Relaxed structures: Fm-3m Pb(110) on Pmn21 AgCd2GaS4(100)

8 cells of Pb(110) on 3 of AgCd2GaS4(100), with [1-10] along [010]; the film is strained by −0.1% and −1.7% in the plane and +1.2% along its normal. The learned potential PET-MAD placed the film on the substrate, for up to three pairs of terminations. DFT then relaxed up to 6 Å on each side of the interface, with the rest of the substrate held and the rest of the film rigid, and the same atoms of each slab alone.

The interface (Ag18Cd36Ga18Pb56S72), relaxed in r2SCAN+rVV10:
200
Lattice="0 6.9023 0 -19.8274 0 0 0 0 50.4" pbc="T T F"
S -17.567 1.436 7.433
S -10.958 1.436 7.433
S -4.349 1.436 7.433
S -13.917 5.937 7.529
S -7.308 5.937 7.529
S -0.699 5.937 7.529
Ag -16.299 6.31 8.141
Ag -9.69 6.31 8.141
Ag -3.08 6.31 8.141
Ga -19.545 0.88 8.16
Ga -12.935 0.88 8.16
Ga -6.326 0.88 8.16
Cd -16.528 2.227 9.585
S -13.964 2.232 9.612
Cd -9.919 2.227 9.585
S -7.355 2.232 9.612
Cd -3.31 2.227 9.585
S -0.746 2.232 9.612
Cd -19.796 4.655 9.562
Cd -13.187 4.655 9.562
Cd -6.578 4.655 9.562
S -17.255 4.667 9.815
S -10.646 4.667 9.815
S -4.037 4.667 9.815
S -17.244 0.946 11.682
S -10.635 0.946 11.682
S -4.026 0.946 11.682
S -14.228 5.622 11.685
S -7.619 5.622 11.685
S -1.01 5.622 11.685
Ga -16.508 5.684 11.709
Ga -9.899 5.684 11.709
Ga -3.289 5.684 11.709
Ag -19.781 1.029 11.774
Ag -13.172 1.029 11.774
Ag -6.563 1.029 11.774
S -17.26 4.667 13.6
S -10.651 4.667 13.6
S -4.042 4.667 13.6
Cd -16.492 2.244 13.715
Cd -9.883 2.244 13.715
Cd -3.274 2.244 13.715
Cd -19.797 4.659 13.76
Cd -13.188 4.659 13.76
Cd -6.579 4.659 13.76
S -13.955 2.236 13.875
S -7.346 2.236 13.875
S -0.737 2.236 13.875
Ga -19.816 1.214 15.771
S -17.541 1.226 15.771
Ga -13.207 1.214 15.771
S -10.932 1.226 15.771
Ga -6.598 1.214 15.771
S -4.323 1.226 15.771
Ag -16.515 5.79 15.771
Ag -9.906 5.79 15.771
Ag -3.297 5.79 15.771
S -13.981 5.974 15.771
S -7.372 5.974 15.771
S -0.762 5.974 15.771
S -13.955 2.236 17.667
S -7.346 2.236 17.667
S -0.737 2.236 17.667
Cd -16.492 2.244 17.827
Cd -9.883 2.244 17.827
Cd -3.274 2.244 17.827
Cd -19.797 4.659 17.783
Cd -13.188 4.659 17.783
Cd -6.579 4.659 17.783
S -17.26 4.667 17.943
S -10.651 4.667 17.943
S -4.042 4.667 17.943
S -17.285 0.928 19.839
S -10.676 0.928 19.839
S -4.067 0.928 19.839
Ag -19.82 1.112 19.839
Ag -13.21 1.112 19.839
Ag -6.601 1.112 19.839
Ga -16.511 5.688 19.839
S -14.236 5.676 19.839
Ga -9.902 5.688 19.839
S -7.627 5.676 19.839
Ga -3.293 5.688 19.839
S -1.018 5.676 19.839
S -17.26 4.667 21.735
S -10.651 4.667 21.735
S -4.042 4.667 21.735
Cd -16.492 2.244 21.85
Cd -9.883 2.244 21.85
Cd -3.274 2.244 21.85
Cd -19.797 4.659 21.895
Cd -13.188 4.659 21.895
Cd -6.579 4.659 21.895
S -13.955 2.236 22.01
S -7.346 2.236 22.01
S -0.737 2.236 22.01
Ga -19.816 1.214 23.907
S -17.541 1.226 23.907
Ga -13.207 1.214 23.907
S -10.932 1.226 23.907
Ga -6.598 1.214 23.907
S -4.323 1.226 23.907
Ag -16.515 5.79 23.907
Ag -9.906 5.79 23.907
Ag -3.297 5.79 23.907
S -13.981 5.974 23.907
S -7.372 5.974 23.907
S -0.762 5.974 23.907
S -13.95 2.243 25.796
S -7.333 2.248 25.801
S -0.749 2.263 25.763
Cd -16.485 2.214 25.946
Cd -19.762 4.671 25.905
Cd -13.192 4.683 25.948
Cd -6.558 4.681 25.889
Cd -9.87 2.228 25.96
Cd -3.289 2.203 26.008
S -17.227 4.647 26.096
S -10.65 4.644 26.057
S -4.031 4.643 26.068
Ag -19.807 1.025 27.803
Ag -13.192 0.988 27.867
Ga -9.889 5.657 27.947
S -17.269 0.889 27.975
S -10.642 0.902 27.965
S -3.999 0.915 28.049
Ag -6.536 1.168 27.961
Ga -16.464 5.647 28.007
S -0.99 5.603 27.992
S -7.598 5.694 27.97
Ga -3.275 5.662 27.966
S -14.193 5.554 28.092
Cd -6.435 4.072 29.431
Cd -16.094 2.432 29.538
S -10.653 4.592 29.803
S -4.017 4.589 29.829
Cd -19.777 4.328 29.891
S -17.217 4.634 29.906
S -0.726 1.96 30.029
Cd -9.802 2.151 29.995
S -13.751 2.009 30.152
S -7.266 1.944 30.259
Cd -3.239 2.091 30.265
Cd -13.205 4.516 30.272
Pb -5.336 1.718 32.38
Pb -15.055 5.207 32.561
Pb -10.132 5.182 32.644
Pb -5.125 5.254 32.646
Pb -14.945 1.664 32.673
Pb -0.241 1.778 32.696
Pb -0.259 5.296 32.695
Pb -10.195 1.657 32.813
Pb -17.595 0.003 34.118
Pb -17.535 3.449 34.081
Pb -7.644 0.022 34.222
Pb -2.707 0.043 34.168
Pb -7.616 3.492 34.184
Pb -2.741 3.489 34.16
Pb -12.623 3.468 34.259
Pb -12.608 6.865 34.283
Pb -0.252 5.15 36.007
Pb -15.079 5.18 35.992
Pb -15.192 1.743 36.132
Pb -5.094 1.737 36.058
Pb -10.126 1.755 36.054
Pb -10.107 5.184 36.099
Pb -5.215 5.179 36.062
Pb -0.205 1.713 36.151
Pb -17.589 0.004 37.869
Pb -12.632 0.004 37.869
Pb -7.675 0.004 37.869
Pb -2.718 0.004 37.869
Pb -17.589 3.455 37.869
Pb -12.632 3.455 37.869
Pb -7.675 3.455 37.869
Pb -2.718 3.455 37.869
Pb -15.11 1.734 39.611
Pb -10.153 1.734 39.611
Pb -5.196 1.734 39.611
Pb -0.239 1.734 39.611
Pb -15.11 5.186 39.611
Pb -10.153 5.186 39.611
Pb -5.196 5.186 39.611
Pb -0.239 5.186 39.611
Pb -17.589 0.013 41.451
Pb -12.632 0.013 41.451
Pb -7.675 0.013 41.451
Pb -2.719 0.013 41.451
Pb -17.589 3.464 41.451
Pb -12.632 3.464 41.451
Pb -7.675 3.464 41.451
Pb -2.719 3.464 41.451
Pb -15.109 1.734 42.959
Pb -10.152 1.734 42.959
Pb -5.195 1.734 42.959
Pb -0.238 1.734 42.959
Pb -15.109 5.185 42.959
Pb -10.152 5.185 42.959
Pb -5.195 5.185 42.959
Pb -0.238 5.185 42.959

The strained slab of Fm-3m Pb(110) alone (Pb56), relaxed in r2SCAN+rVV10:
56
Lattice="0 6.9023 0 -19.8274 0 0 0 0 24" pbc="T T F"
Pb -15.09 1.708 6.927
Pb -10.133 1.708 6.927
Pb -5.176 1.708 6.927
Pb -0.22 1.708 6.927
Pb -15.09 5.159 6.927
Pb -10.133 5.159 6.927
Pb -5.176 5.159 6.927
Pb -0.22 5.159 6.927
Pb -17.569 3.433 8.375
Pb -12.612 3.433 8.375
Pb -7.655 3.433 8.375
Pb -2.698 3.433 8.375
Pb -17.569 6.885 8.375
Pb -12.612 6.885 8.376
Pb -7.655 6.885 8.375
Pb -2.698 6.885 8.376
Pb -15.091 1.705 10.182
Pb -10.134 1.705 10.182
Pb -5.177 1.705 10.182
Pb -0.22 1.705 10.182
Pb -15.091 5.157 10.182
Pb -10.134 5.157 10.182
Pb -5.177 5.157 10.182
Pb -0.22 5.157 10.182
Pb -17.569 3.43 12.021
Pb -12.612 3.43 12.021
Pb -7.656 3.43 12.021
Pb -2.699 3.43 12.021
Pb -17.569 6.882 12.021
Pb -12.612 6.882 12.021
Pb -7.656 6.882 12.021
Pb -2.699 6.882 12.021
Pb -15.09 1.709 13.763
Pb -10.133 1.709 13.763
Pb -5.177 1.709 13.763
Pb -0.22 1.709 13.763
Pb -15.09 5.161 13.763
Pb -10.133 5.161 13.763
Pb -5.177 5.161 13.763
Pb -0.22 5.161 13.763
Pb -17.57 3.439 15.604
Pb -12.613 3.439 15.604
Pb -7.656 3.439 15.604
Pb -2.699 3.439 15.604
Pb -17.57 6.89 15.604
Pb -12.613 6.89 15.604
Pb -7.656 6.89 15.604
Pb -2.699 6.89 15.604
Pb -15.09 1.709 17.111
Pb -10.133 1.709 17.111
Pb -5.176 1.709 17.111
Pb -0.219 1.709 17.111
Pb -15.09 5.16 17.111
Pb -10.133 5.16 17.111
Pb -5.176 5.16 17.111
Pb -0.219 5.16 17.111

The interface (Ag18Cd36Ga18Pb56S72), relaxed in r2SCAN+rVV10:
200
Lattice="0 6.9023 0 -19.8274 0 0 0 0 50.4" pbc="T T F"
S -17.143 4.896 7.373
S -10.534 4.896 7.373
S -3.925 4.896 7.373
S -13.887 2.275 7.931
S -7.278 2.275 7.931
S -0.669 2.275 7.931
Cd -19.367 4.504 8.227
Cd -12.758 4.504 8.227
Cd -6.149 4.504 8.227
Cd -16.291 2.828 8.301
Cd -9.682 2.828 8.301
Cd -3.073 2.828 8.301
Ag -16.594 5.634 9.717
Ag -9.984 5.634 9.717
Ag -3.375 5.634 9.717
Ga -19.783 1.249 9.813
S -17.486 1.209 9.81
Ga -13.174 1.249 9.813
S -10.877 1.209 9.81
Ga -6.564 1.249 9.813
S -4.268 1.209 9.81
S -13.99 6.006 9.824
S -7.381 6.006 9.824
S -0.772 6.006 9.824
S -13.935 2.262 11.728
S -7.326 2.262 11.728
S -0.717 2.262 11.728
Cd -19.794 4.694 11.831
Cd -13.184 4.694 11.831
Cd -6.575 4.694 11.831
Cd -16.478 2.215 11.889
Cd -9.868 2.215 11.889
Cd -3.259 2.215 11.889
S -17.246 4.654 11.988
S -10.637 4.654 11.988
S -4.028 4.654 11.988
S -17.285 0.928 13.889
S -10.676 0.928 13.889
S -4.067 0.928 13.889
Ag -19.82 1.112 13.889
Ag -13.21 1.112 13.889
Ag -6.601 1.112 13.889
Ga -16.511 5.688 13.889
S -14.236 5.676 13.889
Ga -9.902 5.688 13.889
S -7.627 5.676 13.889
Ga -3.293 5.688 13.889
S -1.018 5.676 13.889
S -17.26 4.667 15.785
S -10.651 4.667 15.785
S -4.042 4.667 15.785
Cd -16.492 2.244 15.9
Cd -9.883 2.244 15.9
Cd -3.274 2.244 15.9
Cd -19.797 4.659 15.945
Cd -13.188 4.659 15.945
Cd -6.579 4.659 15.945
S -13.955 2.236 16.061
S -7.346 2.236 16.061
S -0.737 2.236 16.061
Ga -19.816 1.214 17.957
S -17.541 1.226 17.957
Ga -13.207 1.214 17.957
S -10.932 1.226 17.957
Ga -6.598 1.214 17.957
S -4.323 1.226 17.957
Ag -16.515 5.79 17.957
Ag -9.906 5.79 17.957
Ag -3.297 5.79 17.957
S -13.981 5.974 17.957
S -7.372 5.974 17.957
S -0.762 5.974 17.957
S -13.955 2.236 19.853
S -7.346 2.236 19.853
S -0.737 2.236 19.853
Cd -16.492 2.244 20.013
Cd -9.883 2.244 20.013
Cd -3.274 2.244 20.013
Cd -19.797 4.659 19.968
Cd -13.188 4.659 19.968
Cd -6.579 4.659 19.968
S -17.26 4.667 20.128
S -10.651 4.667 20.128
S -4.042 4.667 20.128
S -17.285 0.928 22.024
S -10.676 0.928 22.024
S -4.067 0.928 22.024
Ag -19.82 1.112 22.024
Ag -13.21 1.112 22.024
Ag -6.601 1.112 22.024
Ga -16.511 5.688 22.024
S -14.236 5.676 22.024
Ga -9.902 5.688 22.024
S -7.627 5.676 22.024
Ga -3.293 5.688 22.024
S -1.018 5.676 22.024
S -17.26 4.667 23.92
S -10.651 4.667 23.92
S -4.042 4.667 23.92
Cd -16.492 2.244 24.036
Cd -9.883 2.244 24.036
Cd -3.274 2.244 24.036
Cd -19.797 4.659 24.081
Cd -13.188 4.659 24.081
Cd -6.579 4.659 24.081
S -13.955 2.236 24.196
S -7.346 2.236 24.196
S -0.737 2.236 24.196
Ag -16.456 5.839 26.035
Ga -19.782 1.21 26.058
Ga -13.203 1.209 26.087
S -10.923 1.238 26.105
Ga -6.607 1.216 26.084
S -4.329 1.243 26.083
S -17.512 1.254 26.113
Ag -9.901 5.791 26.102
Ag -3.283 5.829 26.053
S -13.927 5.947 26.127
S -7.354 5.964 26.113
S -0.749 5.979 26.082
S -0.71 2.253 27.935
S -13.982 2.204 27.989
S -7.333 2.279 27.968
Cd -3.237 2.329 28.072
Cd -19.785 4.686 28.109
Cd -9.861 2.234 28.173
Cd -16.551 2.311 28.214
Cd -13.181 4.614 28.165
S -17.271 4.729 28.177
Cd -6.518 4.709 28.171
S -3.977 4.716 28.24
S -10.64 4.646 28.283
Ag -19.569 0.717 29.638
Ag -6.301 0.739 29.657
Ag -13.109 0.687 29.828
S -3.876 0.971 30.089
Ga -9.754 5.695 30.111
S -10.648 0.911 30.174
S -14.425 5.504 30.192
Ga -3.241 5.651 30.221
S -17.132 1.03 30.31
S -0.924 5.52 30.29
Ga -16.808 5.601 30.286
S -7.483 5.587 30.312
Pb -18.74 4.832 32.302
Pb -14.379 1.22 32.589
Pb -18.941 1.382 32.586
Pb -9.443 1.214 32.742
Pb -9.552 4.65 32.725
Pb -4.239 4.847 32.705
Pb -4.248 1.489 32.773
Pb -14.285 4.595 32.768
Pb -6.908 3.114 34.188
Pb -1.769 3.183 34.247
Pb -6.77 6.544 34.2
Pb -11.806 2.883 34.347
Pb -11.913 6.405 34.313
Pb -1.789 6.616 34.252
Pb -16.741 2.992 34.393
Pb -16.7 6.518 34.391
Pb -9.281 4.934 36.097
Pb -4.304 4.866 36.117
Pb -19.229 1.428 36.175
Pb -14.238 1.415 36.153
Pb -4.31 1.419 36.183
Pb -9.21 1.474 36.179
Pb -19.217 4.887 36.174
Pb -14.238 4.867 36.281
Pb -16.718 3.16 37.947
Pb -11.761 3.16 37.947
Pb -6.804 3.16 37.947
Pb -1.847 3.16 37.947
Pb -16.718 6.611 37.947
Pb -11.761 6.611 37.947
Pb -6.804 6.611 37.947
Pb -1.847 6.611 37.947
Pb -19.196 1.439 39.689
Pb -14.239 1.439 39.689
Pb -9.282 1.439 39.689
Pb -4.325 1.439 39.689
Pb -19.196 4.89 39.689
Pb -14.239 4.89 39.689
Pb -9.282 4.89 39.689
Pb -4.325 4.89 39.689
Pb -16.719 3.169 41.53
Pb -11.762 3.169 41.53
Pb -6.805 3.169 41.53
Pb -1.848 3.169 41.53
Pb -16.719 6.62 41.53
Pb -11.762 6.62 41.53
Pb -6.805 6.62 41.53
Pb -1.848 6.62 41.53
Pb -19.195 1.438 43.037
Pb -14.239 1.438 43.037
Pb -9.282 1.438 43.037
Pb -4.325 1.438 43.037
Pb -19.195 4.89 43.037
Pb -14.239 4.89 43.037
Pb -9.282 4.89 43.037
Pb -4.325 4.89 43.037
